Relaxed structures: I41/amd TiO2(101) on Pnma SrCO3(001)

3 cells of TiO2(101) on 2 of SrCO3(001), with [1-3-1] along [1-10]; the film is strained by +4.2% and −0.3% in the plane and −1.3% along its normal. The learned potential PET-MAD placed the film on the substrate, for up to three pairs of terminations. DFT then relaxed up to 6 Å on each side of the interface, with the rest of the substrate held and the rest of the film rigid, and the same atoms of each slab alone.

The interface (20 C, 132 O, 20 Sr and 36 Ti atoms), relaxed in r2SCAN+rVV10:
208
Lattice="5.1074 5.9142 0 -5.1074 5.9142 0 0 0 56" pbc="T T F"
O -1.279 6.667 7.617
O 3.828 6.667 7.617
Sr 1.277 1.605 7.857
Sr 1.277 7.519 7.857
O -2.401 3.472 8.466
O -0.154 3.467 8.469
O 2.707 3.472 8.466
O -0.154 9.381 8.469
C -1.277 6.477 8.874
C 3.83 6.477 8.874
C -1.278 3.491 9.086
C -1.278 9.405 9.086
O -0.167 0.505 9.54
O -2.386 6.426 9.543
O -0.167 6.419 9.54
O 2.721 6.426 9.543
O -1.278 3.569 10.382
Sr -3.831 4.474 10.424
Sr 1.276 4.474 10.424
O -1.278 9.483 10.382
Sr -1.276 7.361 11.813
Sr 3.832 7.361 11.813
O 1.276 2.358 11.851
O 1.276 8.273 11.851
O -2.712 5.388 12.632
O 0.158 5.388 12.632
O 2.395 5.388 12.632
O 0.158 11.302 12.632
C 1.277 2.432 13.134
C 1.277 8.346 13.134
C -3.831 5.389 13.282
C 1.277 5.389 13.282
O 0.158 2.431 13.784
O -2.712 8.345 13.784
O 0.158 8.345 13.784
O 2.395 8.345 13.784
Sr -1.277 4.395 14.606
O -3.831 5.327 14.571
O 1.277 5.327 14.571
Sr -1.277 10.309 14.606
Sr 1.277 1.519 16.013
O -1.277 6.501 16.048
O 3.831 6.502 16.048
Sr 1.277 7.433 16.013
O -2.395 3.483 16.835
O -0.158 3.483 16.835
O 2.712 3.483 16.835
O -0.158 9.398 16.835
C -1.277 6.439 17.337
C 3.831 6.439 17.337
C -1.277 3.482 17.485
C -1.277 9.396 17.485
O -0.158 0.526 17.987
O -2.395 6.441 17.987
O -0.158 6.441 17.987
O 2.712 6.441 17.987
O -1.277 3.544 18.774
Sr -3.831 4.476 18.809
Sr 1.277 4.476 18.809
O -1.277 9.459 18.774
Sr -1.277 7.352 20.216
Sr 3.831 7.352 20.216
O 1.277 2.37 20.251
O 1.277 8.284 20.251
O -2.712 5.388 21.039
O 0.158 5.388 21.039
O 2.395 5.388 21.039
O 0.158 11.302 21.039
C 1.277 2.432 21.54
C 1.277 8.346 21.54
C -3.831 5.389 21.689
C 1.277 5.389 21.689
O 0.158 2.431 22.19
O -2.712 8.345 22.19
O 0.158 8.345 22.19
O 2.395 8.345 22.19
Sr -1.283 4.391 23.011
O -3.835 5.307 22.974
O 1.283 5.285 22.97
Sr -1.274 10.309 23.003
O -1.272 6.581 24.246
Sr 1.227 1.601 24.42
O 3.909 6.524 24.357
Sr 1.267 7.383 24.373
O -2.356 3.338 25.275
O -0.157 3.573 25.347
O -0.381 9.268 25.298
C -1.3 6.439 25.538
C 3.806 6.407 25.648
O 2.571 3.289 25.777
C -1.283 3.572 25.962
O -2.435 6.34 26.118
O 2.658 6.222 26.164
O -0.205 6.441 26.192
C -1.338 9.146 26.157
O -0.248 0.588 26.375
Sr -3.909 4.576 26.707
O -1.357 3.875 27.212
Sr 1.126 4.711 27.265
O -1.009 9.038 27.426
O 1.681 2.673 28.711
O 1.728 6.695 28.805
O -3.446 4.672 28.952
Ti -1.68 8.521 29.302
O -1.252 6.651 29.412
O 3.821 4.767 29.537
O -1.284 2.679 29.633
Ti -1.704 4.565 29.592
Ti 3.368 6.7 29.625
O 0.238 4.649 29.956
O 0.219 0.76 30.207
Ti 0.507 6.774 30.248
O 0.147 8.601 30.172
Ti 0.615 2.734 30.252
Ti 0.425 10.703 30.312
O -2.63 8.62 31.023
O 2.449 6.702 31.142
O -2.473 4.709 31.181
O 0.273 2.75 32.203
O 0.246 6.583 32.197
O 0.291 10.582 32.217
Ti 2.132 2.654 32.927
Ti -2.949 4.621 33.017
Ti 2.121 6.586 33.02
O 2.472 4.687 33.087
O -2.638 6.665 33.105
O 2.462 8.626 33.12
O -1.163 8.623 33.645
O -1.172 4.674 33.723
O 3.938 6.642 33.663
Ti -0.842 2.708 33.781
Ti -0.842 6.651 33.781
Ti -0.842 10.594 33.781
O 1.047 2.727 34.536
O 1.047 6.67 34.536
O 1.047 10.613 34.536
O -1.138 2.69 35.677
O 3.969 4.662 35.677
O -1.138 6.633 35.677
Ti 0.749 2.71 36.429
Ti 0.749 6.653 36.429
Ti 0.749 10.596 36.429
O 1.077 4.682 36.556
O -4.03 6.653 36.556
O 1.077 8.624 36.556
O -2.565 4.68 37.129
O 2.542 6.651 37.129
O -2.565 8.623 37.129
Ti -2.238 2.708 37.251
Ti 2.87 4.679 37.251
Ti -2.238 6.651 37.251
O -0.348 2.727 38.007
O -0.348 6.67 38.007
O -0.348 10.613 38.007
O 2.574 4.662 39.148
O -2.534 6.633 39.148
O 2.574 8.605 39.148
Ti -0.647 2.71 39.9
Ti -0.647 6.653 39.9
Ti -0.647 10.596 39.9
O -0.318 0.739 40.027
O -0.318 4.682 40.027
O -0.318 8.624 40.027
O 1.147 2.708 40.6
O -3.961 4.68 40.6
O 1.147 6.651 40.6
Ti 1.474 4.679 40.722
Ti -3.633 6.651 40.722
Ti 1.474 8.622 40.722
O -1.743 2.727 41.477
O 3.364 4.699 41.477
O -1.743 6.67 41.477
O 1.178 4.662 42.618
O -3.929 6.633 42.618
O 1.178 8.605 42.618
Ti -2.042 2.71 43.37
Ti 3.065 4.682 43.37
Ti -2.042 6.653 43.37
O -1.714 4.682 43.497
O 3.394 6.653 43.497
O -1.714 8.624 43.497
O -0.241 2.706 44.025
O -0.241 6.649 44.025
O -0.241 10.592 44.025
Ti 0.115 0.75 44.134
Ti 0.115 4.693 44.134
Ti 0.115 8.636 44.134
O 1.923 4.685 44.962
O -3.184 6.656 44.962
O 1.923 8.628 44.962
O -0.331 0.733 46.012
O -0.331 4.676 46.012
O -0.331 8.619 46.012
O 1.885 2.708 47.045
O -3.222 4.679 47.045
Ti 1.557 4.677 46.98
Ti -3.551 6.648 46.98
O 1.885 6.651 47.045
Ti 1.557 8.62 46.98
Ti -1.278 4.681 47.503
Ti 3.83 6.652 47.503
Ti -1.278 8.624 47.503
O -1.734 2.706 47.665
O 3.374 4.677 47.665
O -1.734 6.649 47.665
O 0.33 0.736 48.373
O 0.33 4.678 48.373
O 0.33 8.621 48.373

The strained slab of I41/amd TiO2(101) alone (72 O and 36 Ti atoms), relaxed in r2SCAN+rVV10:
108
Lattice="5.1074 5.9142 0 -5.1074 5.9142 0 0 0 33.6" pbc="T T F"
O 1.887 2.729 7.003
O -3.221 4.7 7.003
O 1.887 6.672 7.003
O -1.15 2.72 7.718
O 3.957 4.692 7.718
O -1.15 6.663 7.718
Ti -1.624 4.697 7.861
Ti 3.483 6.669 7.861
Ti -1.625 8.64 7.861
O 0.333 0.73 8.34
O 0.333 4.673 8.339
O 0.333 8.616 8.34
Ti 0.652 2.808 8.409
Ti 0.653 6.751 8.409
Ti 0.652 10.693 8.409
O -2.553 4.717 9.366
O 2.554 6.689 9.366
O -2.554 8.66 9.366
O 0.289 2.694 10.415
O 0.289 6.636 10.415
O 0.289 10.579 10.415
Ti 2.098 2.637 11.24
Ti -3.01 4.608 11.24
Ti 2.097 6.58 11.24
O 2.452 4.685 11.341
O -2.656 6.656 11.341
O 2.452 8.628 11.341
O -1.177 4.67 11.907
O 3.93 6.641 11.907
O -1.177 8.613 11.907
Ti -0.857 2.71 12.003
Ti -0.857 6.652 12.003
Ti -0.857 10.595 12.003
O 1.033 2.729 12.758
O 1.033 6.672 12.758
O 1.033 10.615 12.758
O -1.153 2.692 13.899
O 3.955 4.663 13.899
O -1.153 6.635 13.899
Ti 0.734 2.712 14.652
Ti 0.734 6.655 14.652
Ti 0.734 10.597 14.652
O 1.063 4.683 14.779
O -4.045 6.655 14.779
O 1.063 8.626 14.779
O -2.58 4.681 15.352
O 2.528 6.653 15.352
O -2.58 8.624 15.352
Ti -2.252 2.71 15.474
Ti 2.855 4.681 15.474
Ti -2.252 6.652 15.474
O -0.362 2.729 16.229
O -0.362 6.672 16.229
O -0.362 10.615 16.229
O 2.559 4.663 17.37
O -2.548 6.635 17.37
O 2.559 8.606 17.37
Ti -0.661 2.712 18.122
Ti -0.661 6.655 18.122
Ti -0.661 10.598 18.122
O -0.333 0.74 18.249
O -0.333 4.683 18.249
O -0.333 8.626 18.249
O 1.132 2.71 18.822
O -3.975 4.681 18.822
O 1.132 6.653 18.822
Ti 1.46 4.681 18.944
Ti -3.647 6.652 18.944
Ti 1.46 8.624 18.944
O -1.758 2.729 19.7
O 3.35 4.7 19.7
O -1.758 6.672 19.7
O 1.164 4.663 20.841
O -3.943 6.635 20.841
O 1.164 8.606 20.841
Ti -2.057 2.712 21.593
Ti 3.051 4.683 21.593
Ti -2.057 6.655 21.593
O -1.728 4.683 21.72
O 3.379 6.655 21.72
O -1.728 8.626 21.72
O -0.255 2.708 22.247
O -0.255 6.651 22.247
O -0.255 10.593 22.247
Ti 0.1 0.752 22.356
Ti 0.1 4.695 22.356
Ti 0.1 8.637 22.356
O 1.909 4.686 23.184
O -3.198 6.658 23.184
O 1.909 8.629 23.184
O -0.345 0.735 24.234
O -0.345 4.678 24.234
O -0.345 8.62 24.234
Ti 1.542 4.679 25.203
Ti -3.565 6.65 25.203
Ti 1.542 8.621 25.203
O 1.871 2.709 25.267
O -3.237 4.681 25.267
O 1.871 6.652 25.267
Ti -1.292 4.682 25.725
Ti 3.815 6.654 25.725
Ti -1.292 8.625 25.725
O -1.748 2.707 25.887
O 3.359 4.679 25.887
O -1.748 6.65 25.887
O 0.316 0.737 26.595
O 0.316 4.68 26.595
O 0.316 8.623 26.595
